Relaxed surfaces of SiNi2Ga2 (P-3m1)

Miller indices refer to the conventional cell with roughly a = 3.9 Å, c = 4.9 Å. A slab's termination, or an adsorbate's site, needn't be the most stable one. Unless it was free, the lattice is the bulk crystal's, which may come from another functional.

A (01-12) slab (8 Ga, 8 Ni and 4 Si atoms), relaxed in RPBE:
20
Lattice="3.9977 0 0 0 8.5464 0 0 0 20.3115" pbc="T T F"
Ga 0 2.994 6.751
Si 0 0.08 7.06
Ga 0 5.702 7.055
Ni 1.999 7.336 7.073
Ni 1.999 1.359 7.292
Ga 1.999 5.701 8.921
Si 1.999 2.891 9.007
Ni 0 1.508 9.061
Ni 0 4.139 9.319
Ga 1.999 8.45 9.283
Ni 1.999 4.276 10.992
Ga 0 8.511 11.029
Si 0 5.524 11.305
Ni 1.999 6.906 11.251
Ga 0 2.714 11.39
Ni 0 7.056 13.019
Ni 0 1.079 13.238
Ga 1.999 2.713 13.256
Si 1.999 8.335 13.252
Ga 1.999 5.421 13.561

A (01-12) slab with C added as an adsorbate (1 C, 16 Ga, 16 Ni and 8 Si atoms), relaxed in RPBE with the first 20 atoms held:
41
Lattice="7.9954 0 0 0 8.5464 0 0 0 20.3115" pbc="T T F"
Ga 0 2.994 5.501
Ga 3.998 2.994 5.501
Si 0 0.08 5.81
Si 3.998 0.08 5.81
Ga 0 5.702 5.805
Ga 3.998 5.702 5.805
Ni 1.999 7.336 5.823
Ni 5.997 7.336 5.823
Ni 1.999 1.359 6.042
Ni 5.997 1.359 6.042
Ga 1.999 5.701 7.671
Ga 5.997 5.701 7.671
Ni 0 1.508 7.811
Ni 3.998 1.508 7.811
Si 1.999 2.891 7.757
Si 5.997 2.891 7.757
Ga 1.999 8.45 8.033
Ga 5.997 8.45 8.033
Ni 0 4.139 8.069
Ni 3.998 4.139 8.069
Ni 5.997 4.303 9.731
Ni 1.999 4.302 9.762
Ga 4.005 8.503 9.778
Ga 7.988 8.503 9.778
Ni 1.999 6.879 10.001
Ni 5.997 6.914 10.001
Ga 4.016 2.71 10.096
Ga 7.977 2.71 10.097
Si 4 5.528 10.055
Si 7.993 5.528 10.055
Ni 4.059 7.043 11.779
Ni 7.934 7.043 11.779
Si 5.996 8.492 11.93
Ni 0.098 1.139 11.978
Ni 3.9 1.139 11.977
Ga 5.996 2.706 11.989
Ga 2 3.196 12.004
Si 1.999 8.097 12.035
Ga 5.997 5.395 12.324
C 1.999 1.31 12.486
Ga 1.998 5.618 12.643

A (01-12) slab with C added as an adsorbate (1 C, 16 Ga, 16 Ni and 8 Si atoms), relaxed in RPBE with the first 20 atoms held:
41
Lattice="7.9954 0 0 0 8.5464 0 0 0 20.3115" pbc="T T F"
Ga 0 2.994 5.501
Ga 3.998 2.994 5.501
Si 0 0.08 5.81
Si 3.998 0.08 5.81
Ga 0 5.702 5.805
Ga 3.998 5.702 5.805
Ni 1.999 7.336 5.823
Ni 5.997 7.336 5.823
Ni 1.999 1.359 6.042
Ni 5.997 1.359 6.042
Ga 1.999 5.701 7.671
Ga 5.997 5.701 7.671
Ni 0 1.508 7.811
Ni 3.998 1.508 7.811
Si 1.999 2.891 7.757
Si 5.997 2.891 7.757
Ga 1.999 8.45 8.033
Ga 5.997 8.45 8.033
Ni 0 4.139 8.069
Ni 3.998 4.139 8.069
Ni 6 4.289 9.718
Ga 0 0.007 9.78
Ni 1.995 4.283 9.78
Ga 3.992 8.519 9.763
Si 4.011 5.545 9.992
Si 7.979 5.538 10.003
Ni 5.993 6.913 10.027
Ga 0.006 2.74 10.119
Ga 3.992 2.715 10.099
Ni 1.98 6.907 10.1
Ni 7.988 7.1 11.742
Ni 3.971 7.092 11.766
Ni 4.081 1.126 11.943
Ni 7.922 1.157 11.97
Ga 1.983 2.681 11.998
Ga 5.991 2.806 12.004
Si 5.991 8.305 12.036
Si 2.004 0.071 12.056
Ga 5.96 5.436 12.269
C 1.903 6.812 12.25
Ga 2.633 5.012 12.456

A (01-12) slab with O added as an adsorbate (16 Ga, 16 Ni, 1 O and 8 Si atoms), relaxed in RPBE with the first 20 atoms held:
41
Lattice="7.9954 0 0 0 8.5464 0 0 0 20.3115" pbc="T T F"
Ga 0 2.994 5.501
Ga 3.998 2.994 5.501
Si 0 0.08 5.81
Si 3.998 0.08 5.81
Ga 0 5.702 5.805
Ga 3.998 5.702 5.805
Ni 1.999 7.336 5.823
Ni 5.997 7.336 5.823
Ni 1.999 1.359 6.042
Ni 5.997 1.359 6.042
Ga 1.999 5.701 7.671
Ga 5.997 5.701 7.671
Ni 0 1.508 7.811
Ni 3.998 1.508 7.811
Si 1.999 2.891 7.757
Si 5.997 2.891 7.757
Ga 1.999 8.45 8.033
Ga 5.997 8.45 8.033
Ni 0 4.139 8.069
Ni 3.998 4.139 8.069
Ni 5.99 4.251 9.733
Ni 1.988 4.309 9.77
Ga 0.031 8.517 9.784
Ga 4.001 8.528 9.766
Si 7.988 5.527 10.026
Si 4.011 5.57 9.953
Ni 1.998 6.9 10.013
Ni 6.037 6.911 9.977
Ga 0.034 2.719 10.137
Ga 3.93 2.704 10.143
Ni 4.069 7.053 11.697
Ni 7.842 7.055 11.768
Ni 3.937 1.049 12
Ni 0.028 1.086 11.959
Ga 5.977 2.685 12.001
Si 5.965 8.406 12.01
Ga 1.987 2.717 12.081
Ga 5.903 5.358 12.227
Si 1.985 8.137 12.161
Ga 2.489 5.275 12.487
O 1.36 6.871 13.146

A (01-12) slab with O added as an adsorbate (16 Ga, 16 Ni, 1 O and 8 Si atoms), relaxed in RPBE with the first 20 atoms held:
41
Lattice="7.9954 0 0 0 8.5464 0 0 0 20.3115" pbc="T T F"
Ga 0 2.994 5.501
Ga 3.998 2.994 5.501
Si 0 0.08 5.81
Si 3.998 0.08 5.81
Ga 0 5.702 5.805
Ga 3.998 5.702 5.805
Ni 1.999 7.336 5.823
Ni 5.997 7.336 5.823
Ni 1.999 1.359 6.042
Ni 5.997 1.359 6.042
Ga 1.999 5.701 7.671
Ga 5.997 5.701 7.671
Ni 0 1.508 7.811
Ni 3.998 1.508 7.811
Si 1.999 2.891 7.757
Si 5.997 2.891 7.757
Ga 1.999 8.45 8.033
Ga 5.997 8.45 8.033
Ni 0 4.139 8.069
Ni 3.998 4.139 8.069
Ni 1.988 4.285 9.726
Ni 6.002 4.275 9.738
Ga 0.004 8.534 9.796
Ga 4.001 8.509 9.757
Si 3.985 5.534 9.997
Ni 5.986 6.895 10.001
Ga 3.988 2.718 10.115
Ga 7.993 2.707 10.149
Si 7.994 5.5 10.095
Ni 1.965 6.952 10.085
Ni 3.997 7.009 11.775
Ni 7.861 7.056 11.789
Si 5.885 8.39 11.895
Ni 3.977 1.115 11.965
Ni 7.87 1.112 12.02
Ga 1.991 2.67 12.039
Ga 5.97 2.748 12.008
Si 2.136 8.323 12.108
Ga 2.117 5.306 12.233
Ga 5.946 5.4 12.307
O 0.851 8.243 13.157

A (01-12) slab with O added as an adsorbate (16 Ga, 16 Ni, 1 O and 8 Si atoms), relaxed in RPBE with the first 20 atoms held:
41
Lattice="7.9954 0 0 0 8.5464 0 0 0 20.3115" pbc="T T F"
Ga 0 2.994 5.501
Ga 3.998 2.994 5.501
Si 0 0.08 5.81
Si 3.998 0.08 5.81
Ga 0 5.702 5.805
Ga 3.998 5.702 5.805
Ni 1.999 7.336 5.823
Ni 5.997 7.336 5.823
Ni 1.999 1.359 6.042
Ni 5.997 1.359 6.042
Ga 1.999 5.701 7.671
Ga 5.997 5.701 7.671
Ni 0 1.508 7.811
Ni 3.998 1.508 7.811
Si 1.999 2.891 7.757
Si 5.997 2.891 7.757
Ga 1.999 8.45 8.033
Ga 5.997 8.45 8.033
Ni 0 4.139 8.069
Ni 3.998 4.139 8.069
Ni 1.999 4.275 9.74
Ni 5.997 4.276 9.727
Ga 0.004 8.513 9.76
Ga 3.993 8.512 9.76
Ni 1.999 6.881 9.994
Ni 5.997 6.905 9.992
Ga 0.01 2.719 10.145
Ga 3.989 2.719 10.144
Si 4.006 5.512 10.061
Si 7.988 5.511 10.062
Ni 0.003 7.084 11.746
Ni 3.997 7.084 11.746
Ni 4.017 1.067 11.956
Ni 7.976 1.068 11.957
Ga 1.999 2.658 12.036
Ga 5.997 2.729 12.047
Si 5.997 8.338 11.978
Si 1.999 8.364 12.031
Ga 5.996 5.438 12.308
Ga 2.003 5.696 12.392
O 2.002 4.072 13.23

A (01-12) slab (16 Ga, 16 Ni and 8 Si atoms), relaxed in RPBE with the first 20 atoms held:
40
Lattice="7.9954 0 0 0 8.5464 0 0 0 20.3115" pbc="T T F"
Ga 0 2.994 5.501
Ga 3.998 2.994 5.501
Si 0 0.08 5.81
Si 3.998 0.08 5.81
Ga 0 5.702 5.805
Ga 3.998 5.702 5.805
Ni 1.999 7.336 5.823
Ni 5.997 7.336 5.823
Ni 1.999 1.359 6.042
Ni 5.997 1.359 6.042
Ga 1.999 5.701 7.671
Ga 5.997 5.701 7.671
Ni 0 1.508 7.811
Ni 3.998 1.508 7.811
Si 1.999 2.891 7.757
Si 5.997 2.891 7.757
Ga 1.999 8.45 8.033
Ga 5.997 8.45 8.033
Ni 0 4.139 8.069
Ni 3.998 4.139 8.069
Ni 2 4.271 9.74
Ni 5.999 4.267 9.741
Ga 0.001 8.511 9.774
Ga 3.998 8.512 9.774
Ni 2.001 6.902 9.995
Ni 5.998 6.903 9.996
Ga 0.008 2.706 10.133
Ga 3.994 2.709 10.135
Si 0.001 5.514 10.057
Si 4.001 5.518 10.05
Ni 0.003 7.061 11.763
Ni 4.002 7.06 11.763
Ni 0.003 1.079 11.988
Ni 4.001 1.078 11.985
Ga 1.999 2.723 12.023
Ga 6 2.721 12.009
Si 2.002 8.323 12.001
Si 6 8.326 12.002
Ga 2.015 5.417 12.278
Ga 6 5.416 12.277
